Relaxed structures: Fm-3m Cs2ZrCl6(111) on P-62m CaAgP(10-10)

2 cells of Cs2ZrCl6(111) on 3 of CaAgP(10-10), with [10-1] along [1-210]; the film is strained by −0.9% and −4.0% in the plane and +1.7% along its normal. The learned potential PET-MAD placed the film on the substrate, for up to three pairs of terminations. DFT then relaxed up to 6 Å on each side of the interface, with the rest of the substrate held and the rest of the film rigid, and the same atoms of each slab alone.

The interface (36 Ag, 36 Ca, 48 Cl, 16 Cs, 36 P and 8 Zr atoms), relaxed in r2SCAN+rVV10:
180
Lattice="0 7.004 0 -12.5185 0 0 0 0 60.48" pbc="T T F"
Ca -8.348 1.841 6.712
Ca -4.175 1.841 6.712
Ca -0.002 1.841 6.712
P -10.435 0.095 7.165
P -6.262 0.095 7.165
P -2.089 0.095 7.165
Ag -10.437 4.626 7.799
Ag -6.264 4.626 7.799
Ag -2.091 4.626 7.799
P -8.345 3.505 9.09
P -4.172 3.505 9.09
P 0 3.505 9.09
Ca -8.348 6.436 9.12
Ca -4.176 6.436 9.12
Ca -0.003 6.436 9.12
Ag -10.434 1.778 9.187
Ag -6.261 1.778 9.187
Ag -2.088 1.778 9.187
Ag -10.433 4.391 10.702
Ag -6.26 4.391 10.702
Ag -2.087 4.391 10.702
P -10.433 0.011 11.206
P -6.26 0.011 11.206
P -2.088 0.011 11.206
Ca -8.346 2.057 11.653
Ca -4.173 2.057 11.653
Ca 0 2.057 11.653
Ca -8.346 5.559 12.714
Ca -4.173 5.559 12.714
Ca 0 5.559 12.714
P -10.432 3.502 13.194
P -6.259 3.502 13.194
P -2.086 3.502 13.194
Ag -10.432 0.879 13.693
Ag -6.259 0.879 13.693
Ag -2.086 0.879 13.693
P -8.346 0 15.216
P -4.173 0 15.216
P 0 0 15.216
Ca -8.346 2.889 15.216
Ca -4.173 2.889 15.216
Ca 0 2.889 15.216
Ag -10.432 5.245 15.216
Ag -6.259 5.245 15.216
Ag -2.086 5.245 15.216
Ag -10.432 0.879 16.739
Ag -6.259 0.879 16.739
Ag -2.086 0.879 16.739
P -10.432 3.502 17.238
P -6.259 3.502 17.238
P -2.086 3.502 17.238
Ca -8.346 5.559 17.718
Ca -4.173 5.559 17.718
Ca 0 5.559 17.718
Ca -8.346 2.057 18.78
Ca -4.173 2.057 18.78
Ca 0 2.057 18.78
P -10.432 0 19.26
P -6.259 0 19.26
P -2.086 0 19.26
Ag -10.432 4.381 19.759
Ag -6.259 4.381 19.759
Ag -2.086 4.381 19.759
Ag -10.432 1.744 21.282
Ag -6.259 1.744 21.282
Ag -2.086 1.744 21.282
P -8.346 3.502 21.282
P -4.173 3.502 21.282
P 0 3.502 21.282
Ca -8.346 6.391 21.282
Ca -4.173 6.391 21.282
Ca 0 6.391 21.282
Ag -10.432 4.381 22.805
Ag -6.259 4.381 22.805
Ag -2.086 4.381 22.805
P -10.432 0 23.304
P -6.259 0 23.304
P -2.086 0 23.304
Ca -8.346 2.057 23.784
Ca -4.173 2.057 23.784
Ca 0 2.057 23.784
Ca -8.349 5.549 24.873
Ca -4.167 5.544 24.861
Ca -0.005 5.55 24.88
P -10.436 3.498 25.306
P -6.26 3.498 25.299
P -2.083 3.504 25.31
Ag -10.449 0.843 25.778
Ag -6.236 0.849 25.78
Ag -2.091 0.869 25.801
Ag -6.279 5.253 27.337
P -4.169 0.006 27.382
Ca -8.338 2.875 27.352
Ca -4.161 2.926 27.388
Ca -0.018 2.919 27.386
Ag -10.418 5.254 27.374
Ag -2.087 5.298 27.379
P -8.34 6.939 27.482
P -0.024 6.965 27.468
Ag -10.459 1.012 28.632
Ag -6.269 1.064 28.675
Ag -2.071 1.145 28.734
P -10.402 3.487 29.267
P -6.232 3.52 29.276
P -2.134 3.648 29.348
Ca -4.272 5.492 29.818
Ca -8.296 5.185 29.931
Ca -12.453 5.234 29.958
Cl -6.23 6.279 31.839
Cs -9.119 1.444 32.009
Cl -3.146 0.381 32.218
Cl -12.174 2.945 32.383
Cl -12.241 6.363 32.566
Cl -5.96 2.672 32.68
Cl -9.138 4.815 32.696
Cs -2.818 3.847 32.768
Zr -5.162 0.621 33.729
Zr -11.255 4.515 34.027
Cl -7.244 0.505 35.015
Cl -4.274 5.786 35.132
Cl -10.289 2.617 35.256
Cl -4.081 2.12 35.402
Cl -0.791 4.375 35.421
Cs -0.907 0.832 35.59
Cs -7.199 4.087 35.646
Cl -10.361 6.119 35.629
Cs -5.109 0.701 38.481
Cs -11.369 4.203 38.481
Cl -11.467 0.701 38.592
Cl -1.958 2.425 38.581
Cl -8.231 2.472 38.592
Cl -5.208 4.203 38.592
Cl -8.217 5.926 38.581
Cl -1.972 5.974 38.592
Zr -0.96 0.701 40.03
Zr -7.219 4.202 40.03
Cl -2.969 0.693 41.47
Cl -12.466 2.43 41.47
Cl -6.216 2.478 41.476
Cl -9.228 4.195 41.47
Cl -6.207 5.932 41.47
Cl -12.475 5.98 41.476
Cs -9.332 0.696 41.58
Cs -3.073 4.198 41.58
Cs -0.937 0.701 44.54
Cs -7.196 4.203 44.54
Cl -10.304 2.425 44.639
Cl -4.058 2.472 44.65
Cl -4.044 5.926 44.639
Cl -10.317 5.974 44.65
Cl -7.294 0.701 44.65
Cl -1.035 4.203 44.65
Zr -9.305 0.701 46.088
Zr -3.046 4.202 46.088
Cl -11.315 0.693 47.528
Cl -8.293 2.43 47.528
Cl -2.043 2.478 47.534
Cl -5.055 4.195 47.528
Cl -2.034 5.932 47.528
Cl -8.303 5.98 47.534
Cs -5.16 0.696 47.638
Cs -11.419 4.198 47.638
Cs -9.295 0.703 50.589
Cs -3.036 4.205 50.589
Cl -3.15 0.702 50.733
Cl -6.158 2.423 50.724
Cl -12.414 2.474 50.733
Cl -9.41 4.204 50.733
Cl -12.417 5.925 50.724
Cl -6.155 5.976 50.733
Zr -5.155 0.703 52.19
Zr -11.414 4.205 52.19
Cl -7.188 0.702 53.594
Cl -4.152 2.447 53.604
Cl -10.407 2.468 53.609
Cl -0.928 4.204 53.594
Cl -10.411 5.949 53.604
Cl -4.148 5.97 53.609
Cs -1.014 0.702 53.66
Cs -7.273 4.204 53.66

The strained slab of Fm-3m Cs2ZrCl6(111) alone (48 Cl, 16 Cs and 8 Zr atoms), relaxed in r2SCAN+rVV10:
72
Lattice="0 7.004 0 -12.5185 0 0 0 0 34.56" pbc="T T F"
Cs -9.197 0.72 6.696
Cl -3.022 0.712 6.736
Cl -12.324 2.485 6.711
Cl -6.067 2.458 6.725
Cl -9.282 4.222 6.745
Cs -2.935 4.221 6.689
Cl -12.328 5.965 6.731
Cl -6.066 5.982 6.714
Zr -5.059 0.714 8.131
Zr -11.319 4.217 8.137
Cl -7.071 0.707 9.586
Cl -4.062 2.432 9.603
Cl -10.329 2.485 9.596
Cl -0.813 4.206 9.59
Cl -10.328 5.935 9.611
Cl -4.071 5.986 9.592
Cs -0.925 0.707 9.761
Cs -7.178 4.214 9.752
Cs -5.102 0.711 12.693
Cs -11.362 4.213 12.693
Cl -11.46 0.711 12.803
Cl -1.951 2.435 12.792
Cl -8.224 2.483 12.802
Cl -5.201 4.213 12.803
Cl -8.21 5.937 12.792
Cl -1.964 5.985 12.802
Zr -0.953 0.711 14.241
Zr -7.212 4.213 14.241
Cl -2.962 0.703 15.681
Cl -12.459 2.44 15.681
Cl -6.209 2.489 15.687
Cl -9.221 4.205 15.681
Cl -6.2 5.942 15.681
Cl -12.469 5.99 15.687
Cs -9.325 0.706 15.791
Cs -3.066 4.208 15.791
Cs -0.93 0.711 18.75
Cl -10.297 2.435 18.85
Cs -7.189 4.213 18.75
Cl -4.037 5.937 18.85
Cl -7.287 0.711 18.861
Cl -4.051 2.483 18.86
Cl -1.028 4.213 18.861
Cl -10.31 5.985 18.86
Zr -9.298 0.711 20.299
Zr -3.039 4.213 20.299
Cl -11.308 0.703 21.739
Cl -8.286 2.44 21.739
Cl -2.037 2.489 21.745
Cl -5.048 4.205 21.739
Cl -2.027 5.942 21.739
Cl -8.296 5.99 21.745
Cs -5.153 0.706 21.849
Cs -11.412 4.208 21.849
Cs -9.288 0.713 24.8
Cs -3.029 4.215 24.8
Cl -3.143 0.712 24.944
Cl -6.151 2.433 24.935
Cl -12.407 2.484 24.944
Cl -9.403 4.214 24.944
Cl -12.41 5.936 24.935
Cl -6.148 5.986 24.944
Zr -5.148 0.714 26.401
Zr -11.407 4.216 26.401
Cl -7.181 0.713 27.805
Cl -10.4 2.478 27.82
Cl -4.145 2.457 27.815
Cl -0.921 4.215 27.805
Cl -10.404 5.959 27.815
Cl -4.141 5.98 27.82
Cs -1.007 0.712 27.871
Cs -7.266 4.214 27.871

The interface (36 Ag, 36 Ca, 48 Cl, 16 Cs, 36 P and 8 Zr atoms), relaxed in r2SCAN+rVV10:
180
Lattice="0 7.004 0 -12.5185 0 0 0 0 60.48" pbc="T T F"
Ag -10.433 1.207 6.937
Ag -6.261 1.207 6.937
Ag -2.088 1.207 6.937
P -10.432 3.642 7.203
P -6.259 3.642 7.203
P -2.086 3.642 7.203
Ca -8.345 5.488 7.462
Ca -4.172 5.488 7.462
Ca 0.001 5.488 7.462
Ca -8.347 2.212 8.746
Ca -4.175 2.212 8.746
Ca -0.002 2.212 8.746
P -10.433 6.979 9.147
P -6.26 6.979 9.147
P -2.087 6.979 9.147
Ag -10.437 4.417 9.694
Ag -6.264 4.417 9.694
Ag -2.091 4.417 9.694
Ag -10.431 1.753 11.194
Ag -6.259 1.753 11.194
Ag -2.086 1.753 11.194
Ca -8.347 6.405 11.164
Ca -4.174 6.405 11.164
Ca -0.001 6.405 11.164
P -12.517 3.528 11.26
P -8.344 3.528 11.26
P -4.171 3.528 11.26
Ag -10.432 4.381 12.706
Ag -6.259 4.381 12.706
Ag -2.086 4.381 12.706
P -10.432 0 13.205
P -6.259 0 13.205
P -2.086 0 13.205
Ca -8.346 2.057 13.685
Ca -4.173 2.057 13.685
Ca 0 2.057 13.685
Ca -8.346 5.559 14.746
Ca -4.173 5.559 14.746
Ca 0 5.559 14.746
P -10.432 3.502 15.226
P -6.259 3.502 15.226
P -2.086 3.502 15.226
Ag -10.432 0.879 15.725
Ag -6.259 0.879 15.725
Ag -2.086 0.879 15.725
P -8.346 0 17.248
P -4.173 0 17.248
P 0 0 17.248
Ca -8.346 2.889 17.248
Ca -4.173 2.889 17.248
Ca 0 2.889 17.248
Ag -10.432 5.245 17.248
Ag -6.259 5.245 17.248
Ag -2.086 5.245 17.248
Ag -10.432 0.879 18.771
Ag -6.259 0.879 18.771
Ag -2.086 0.879 18.771
P -10.432 3.502 19.27
P -6.259 3.502 19.27
P -2.086 3.502 19.27
Ca -8.346 5.559 19.751
Ca -4.173 5.559 19.751
Ca 0 5.559 19.751
Ca -8.346 2.057 20.812
Ca -4.173 2.057 20.812
Ca 0 2.057 20.812
P -10.432 0 21.292
P -6.259 0 21.292
P -2.086 0 21.292
Ag -10.432 4.381 21.791
Ag -6.259 4.381 21.791
Ag -2.086 4.381 21.791
Ag -10.432 1.744 23.314
Ag -6.259 1.744 23.314
Ag -2.086 1.744 23.314
P -8.346 3.502 23.314
P -4.173 3.502 23.314
P 0 3.502 23.314
Ca -8.346 6.391 23.314
Ca -4.173 6.391 23.314
Ca 0 6.391 23.314
Ag -10.438 4.37 24.821
Ag -6.259 4.366 24.827
Ag -2.087 4.374 24.826
P -2.084 0.01 25.289
P -10.434 6.997 25.3
P -6.267 7.002 25.284
Ca -8.352 2.029 25.834
Ca -4.171 2.035 25.849
Ca 0 2.035 25.847
Ca -8.348 5.528 26.835
Ca -4.175 5.576 26.819
Ca -0.011 5.567 26.832
P -6.273 3.491 27.442
P -10.413 3.46 27.497
P -2.09 3.516 27.459
Ag -10.431 0.915 27.835
Ag -6.261 0.932 27.792
Ag -2.091 0.978 27.837
Ag -10.476 5.47 29.119
Ag -6.246 5.51 29.121
Ag -2.087 5.514 29.104
P -4.182 0.144 29.182
P -0.02 0.07 29.258
P -8.357 6.967 29.255
Ca -12.502 2.879 29.422
Ca -4.242 2.971 29.425
Ca -8.262 2.712 29.475
Cl -6.107 3.066 31.689
Cl -2.961 4.278 31.823
Cs -2.517 0.766 32.208
Cl -12.211 3.033 32.263
Cl -5.814 6.481 32.335
Cl -9.109 1.623 32.389
Cs -8.989 5.137 32.446
Cl -11.995 6.5 32.634
Zr -4.897 4.529 33.454
Zr -11.097 1.403 33.86
Cl -3.911 2.678 34.753
Cl -6.827 4.457 35.005
Cl -3.756 6.097 34.995
Cl -0.611 1.38 35.265
Cl -10.163 3.182 35.283
Cl -9.994 6.747 35.33
Cs -6.861 1.052 35.376
Cs -0.665 4.814 35.437
Cs -11.1 1.264 38.277
Cs -4.841 4.766 38.277
Cl -4.94 1.264 38.388
Cl -7.949 2.987 38.376
Cl -1.703 3.035 38.387
Cl -11.199 4.766 38.388
Cl -7.963 6.537 38.387
Cl -1.69 6.49 38.376
Zr -6.95 1.264 39.825
Zr -0.691 4.766 39.825
Cl -8.96 1.256 41.266
Cl -12.207 3.041 41.271
Cl -5.938 2.993 41.266
Cl -2.701 4.758 41.266
Cl -12.198 6.495 41.266
Cl -5.948 6.543 41.271
Cs -2.805 1.259 41.376
Cs -9.064 4.761 41.376
Cs -6.928 1.264 44.335
Cs -0.668 4.766 44.335
Cl -0.767 1.264 44.446
Cl -10.049 3.035 44.445
Cl -3.776 2.987 44.434
Cl -7.026 4.766 44.446
Cl -10.035 6.49 44.434
Cl -3.79 6.537 44.445
Zr -2.778 1.264 45.883
Zr -9.037 4.766 45.883
Cl -4.787 1.256 47.324
Cl -8.034 3.041 47.329
Cl -1.766 2.993 47.324
Cl -11.046 4.758 47.324
Cl -8.025 6.495 47.324
Cl -1.775 6.543 47.329
Cs -11.151 1.259 47.434
Cs -4.891 4.761 47.434
Cs -2.768 1.266 50.385
Cs -9.027 4.768 50.385
Cl -9.142 1.265 50.529
Cl -12.149 2.986 50.52
Cl -5.886 3.037 50.528
Cl -2.882 4.767 50.529
Cl -12.146 6.539 50.528
Cl -5.889 6.488 50.52
Zr -11.146 1.266 51.985
Zr -4.887 4.768 51.985
Cl -0.66 1.265 53.389
Cl -10.143 3.01 53.4
Cl -3.88 3.031 53.405
Cl -6.919 4.767 53.389
Cl -10.139 6.533 53.405
Cl -3.884 6.512 53.4
Cs -7.005 1.265 53.455
Cs -0.746 4.767 53.455

The interface (36 Ag, 36 Ca, 48 Cl, 16 Cs, 36 P and 8 Zr atoms), relaxed in r2SCAN+rVV10:
180
Lattice="0 7.004 0 -12.5185 0 0 0 0 60.48" pbc="T T F"
P -12.516 0.016 7.069
P -8.343 0.016 7.069
P -4.17 0.016 7.069
Ca -8.346 2.828 7.077
Ca -4.174 2.828 7.077
Ca -0.001 2.828 7.077
Ag -10.43 5.462 7.218
Ag -6.258 5.462 7.218
Ag -2.085 5.462 7.218
Ag -10.436 0.912 8.545
Ag -6.263 0.912 8.545
Ag -2.09 0.912 8.545
P -10.432 3.493 8.949
P -6.259 3.493 8.949
P -2.086 3.493 8.949
Ca -8.346 5.591 9.553
Ca -4.173 5.591 9.553
Ca 0 5.591 9.553
Ca -8.346 2.028 10.579
Ca -4.173 2.028 10.579
Ca -0.001 2.028 10.579
P -10.433 7.003 11.089
P -6.26 7.003 11.089
P -2.087 7.003 11.089
Ag -10.432 4.381 11.559
Ag -6.259 4.381 11.559
Ag -2.086 4.381 11.559
Ag -10.432 1.744 13.082
Ag -6.259 1.744 13.082
Ag -2.086 1.744 13.082
P -8.346 3.502 13.082
P -4.173 3.502 13.082
P 0 3.502 13.082
Ca -8.346 6.391 13.082
Ca -4.173 6.391 13.082
Ca 0 6.391 13.082
Ag -10.432 4.381 14.604
Ag -6.259 4.381 14.604
Ag -2.086 4.381 14.604
P -10.432 0 15.104
P -6.259 0 15.104
P -2.086 0 15.104
Ca -8.346 2.057 15.584
Ca -4.173 2.057 15.584
Ca 0 2.057 15.584
Ca -8.346 5.559 16.645
Ca -4.173 5.559 16.645
Ca 0 5.559 16.645
P -10.432 3.502 17.125
P -6.259 3.502 17.125
P -2.086 3.502 17.125
Ag -10.432 0.879 17.624
Ag -6.259 0.879 17.624
Ag -2.086 0.879 17.624
P -8.346 0 19.147
P -4.173 0 19.147
P 0 0 19.147
Ca -8.346 2.889 19.147
Ca -4.173 2.889 19.147
Ca 0 2.889 19.147
Ag -10.432 5.245 19.147
Ag -6.259 5.245 19.147
Ag -2.086 5.245 19.147
Ag -10.432 0.879 20.67
Ag -6.259 0.879 20.67
Ag -2.086 0.879 20.67
P -10.432 3.502 21.169
P -6.259 3.502 21.169
P -2.086 3.502 21.169
Ca -8.346 5.559 21.649
Ca -4.173 5.559 21.649
Ca 0 5.559 21.649
Ca -8.346 2.057 22.711
Ca -4.173 2.057 22.711
Ca 0 2.057 22.711
P -10.432 0 23.191
P -6.259 0 23.191
P -2.086 0 23.191
Ag -10.432 4.381 23.69
Ag -6.259 4.381 23.69
Ag -2.086 4.381 23.69
P -8.339 3.508 25.147
P -4.165 3.533 25.148
P -0.006 3.53 25.147
Ag -10.434 1.747 25.188
Ag -6.25 1.748 25.187
Ag -2.083 1.758 25.19
Ca -12.517 6.404 25.25
Ca -8.343 6.391 25.236
Ca -4.167 6.406 25.247
Ag -10.401 4.401 26.704
Ag -6.285 4.41 26.713
Ag -2.074 4.482 26.734
P -10.423 6.955 27.248
P -2.082 0.029 27.32
P -6.258 6.963 27.253
Ca -8.337 2.131 27.638
Ca -4.136 2.217 27.639
Ca -0.024 2.209 27.642
Ca -8.353 5.432 29.03
Ca -12.43 5.492 28.991
Ca -4.23 5.5 28.959
P -10.405 3.534 29.125
P -6.27 3.552 29.145
P -2.078 3.678 29.163
Ag -10.496 1.095 29.478
Ag -6.157 1.102 29.478
Ag -2.088 1.211 29.565
Cl -11.628 6.831 31.718
Cl -5.122 0.048 31.893
Cl -8.454 5.552 32.017
Cs -8.289 2.115 32.117
Cl -2.082 1.546 32.367
Cl -11.5 3.453 32.409
Cl -5.107 3.53 32.382
Cs -2.086 5.055 32.46
Zr -10.497 5.388 33.491
Zr -4.208 1.654 33.632
Cl -9.572 0.25 34.805
Cl -6.283 1.601 34.98
Cl -9.393 3.796 35.026
Cl -12.439 5.477 35.042
Cl -3.328 6.889 35.133
Cl -3.212 3.303 35.206
Cs -0.067 1.886 35.313
Cs -6.317 5.184 35.259
Cs -4.25 1.759 38.158
Cs -10.509 5.261 38.158
Cl -1.112 0.029 38.268
Cl -10.607 1.759 38.268
Cl -7.371 3.531 38.268
Cl -1.098 3.483 38.257
Cl -4.348 5.261 38.268
Cl -7.358 6.985 38.257
Zr -0.1 1.759 39.706
Zr -6.359 5.261 39.706
Cl -2.109 1.752 41.146
Cl -11.606 3.488 41.146
Cl -8.369 5.253 41.146
Cl -5.347 6.99 41.146
Cl -11.616 0.035 41.152
Cl -5.357 3.537 41.152
Cs -8.473 1.755 41.256
Cs -2.214 5.257 41.256
Cs -0.077 1.759 44.216
Cs -6.336 5.261 44.216
Cl -9.458 0.029 44.326
Cl -6.435 1.759 44.326
Cl -9.444 3.483 44.315
Cl -3.198 3.531 44.326
Cl -0.175 5.261 44.326
Cl -3.185 6.985 44.315
Zr -8.446 1.759 45.764
Zr -2.186 5.261 45.764
Cl -7.443 0.035 47.21
Cl -10.455 1.752 47.205
Cl -7.433 3.488 47.204
Cl -1.184 3.537 47.21
Cl -4.196 5.253 47.205
Cl -1.174 6.99 47.204
Cs -4.3 1.755 47.314
Cs -10.559 5.257 47.314
Cs -8.436 1.761 50.266
Cs -2.176 5.263 50.266
Cl -5.295 0.03 50.409
Cl -2.291 1.76 50.409
Cl -11.554 3.533 50.409
Cl -5.298 3.482 50.4
Cl -8.55 5.263 50.409
Cl -11.557 6.984 50.4
Zr -4.295 1.762 51.866
Zr -10.555 5.264 51.866
Cl -9.552 0.003 53.28
Cl -3.288 0.024 53.285
Cl -6.328 1.761 53.27
Cs -0.155 1.761 53.336
Cl -9.547 3.526 53.285
Cl -3.292 3.505 53.28
Cs -6.414 5.263 53.336
Cl -0.069 5.263 53.27
